Relaxed crystal structures

Ga27As26N (P1), relaxed in r2SCAN:
{"group": "P1", "cell": {"a": 6.882, "b": 13.181, "c": 14.335, "alpha": 67.9, "beta": 85.42, "gamma": 85.01}, "sites": [["Ga", "1a", 0, 0, 0], ["Ga", "1a", 0.0177, 0.1609, 0.4059], ["Ga", "1a", 0.0405, 0.0774, 0.6989], ["Ga", "1a", 0.1148, 0.2237, 0.1156], ["Ga", "1a", 0.1475, 0.2975, 0.8168], ["Ga", "1a", 0.1812, 0.3713, 0.5194], ["Ga", "1a", 0.2198, 0.4449, 0.2231], ["Ga", "1a", 0.2599, 0.5225, 0.9256], ["Ga", "1a", 0.2938, 0.5942, 0.6295], ["Ga", "1a", 0.3386, 0.6636, 0.334], ["Ga", "1a", 0.3704, 0.7435, 0.0373], ["Ga", "1a", 0.4067, 0.8224, 0.7366], ["Ga", "1a", 0.4372, 0.8952, 0.4421], ["Ga", "1a", 0.482, 0.9686, 0.1477], ["Ga", "1a", 0.5194, 0.041, 0.8449], ["Ga", "1a", 0.573, 0.1292, 0.5289], ["Ga", "1a", 0.605, 0.1901, 0.2831], ["Ga", "1a", 0.6293, 0.2587, 0.9705], ["Ga", "1a", 0.6667, 0.3339, 0.6692], ["Ga", "1a", 0.7044, 0.3786, 0.3759], ["Ga", "1a", 0.7416, 0.4822, 0.0754], ["Ga", "1a", 0.7755, 0.5571, 0.7779], ["Ga", "1a", 0.8087, 0.6281, 0.4793], ["Ga", "1a", 0.8485, 0.6998, 0.1887], ["Ga", "1a", 0.8888, 0.7797, 0.8882], ["Ga", "1a", 0.9213, 0.8525, 0.5898], ["Ga", "1a", 0.9612, 0.9253, 0.2972], ["As", "1a", 0.0252, 0.804, 0.0298], ["As", "1a", 0.0615, 0.8817, 0.7291], ["As", "1a", 0.0897, 0.9627, 0.4333], ["As", "1a", 0.1371, 0.0294, 0.1391], ["As", "1a", 0.1745, 0.1032, 0.8408], ["As", "1a", 0.2103, 0.1797, 0.5378], ["As", "1a", 0.2466, 0.2488, 0.259], ["As", "1a", 0.2868, 0.3262, 0.9562], ["As", "1a", 0.3226, 0.3991, 0.6586], ["As", "1a", 0.368, 0.4664, 0.363], ["As", "1a", 0.3983, 0.5482, 0.066], ["As", "1a", 0.4342, 0.6257, 0.7666], ["As", "1a", 0.4671, 0.6983, 0.4716], ["As", "1a", 0.5096, 0.7718, 0.1768], ["As", "1a", 0.5456, 0.8452, 0.8783], ["As", "1a", 0.5833, 0.927, 0.577], ["As", "1a", 0.6216, 0.9983, 0.2883], ["As", "1a", 0.6572, 0.0671, 0.9875], ["As", "1a", 0.6947, 0.1435, 0.6832], ["As", "1a", 0.7669, 0.2855, 0.1136], ["As", "1a", 0.8032, 0.3612, 0.8104], ["As", "1a", 0.836, 0.4308, 0.5079], ["As", "1a", 0.8742, 0.5021, 0.2193], ["As", "1a", 0.9155, 0.5848, 0.917], ["As", "1a", 0.9494, 0.6567, 0.6188], ["As", "1a", 0.9932, 0.7295, 0.3248], ["N", "1a", 0.7264, 0.2146, 0.3984]]}

GaAlAs2 (I-42d), relaxed in r2SCAN:
{"group": "I-42d", "cell": {"a": 5.672, "c": 11.351}, "sites": [["Ga", "4a", 0, 0, 0], ["Al", "4b", 0, 0, 0.5], ["As", "8d", 0.2501, 0.25, 0.125]]}

Sr3Ga2As4 (C2/c), relaxed in r2SCAN:
{"group": "C2/c", "cell": {"a": 13.552, "b": 10.524, "c": 6.834, "beta": 90.19}, "sites": [["Sr", "4e", 0, 0.1002, 0.25], ["Sr", "8f", 0.1237, 0.3725, 0.9649], ["Ga", "8f", 0.2036, 0.1205, 0.5833], ["As", "8f", 0.1174, 0.3246, 0.4773], ["As", "8f", 0.1564, 0.0843, 0.9274]]}

Sr3Ga2As4 (C2/c), relaxed in LDA:
{"group": "C2/c", "cell": {"a": 13.283, "b": 10.333, "c": 6.668, "beta": 90.76}, "sites": [["Sr", "4e", 0, 0.1001, 0.25], ["Sr", "8f", 0.1228, 0.3737, 0.9682], ["Ga", "8f", 0.2038, 0.1208, 0.5835], ["As", "8f", 0.1157, 0.3256, 0.4766], ["As", "8f", 0.1555, 0.0867, 0.931]]}
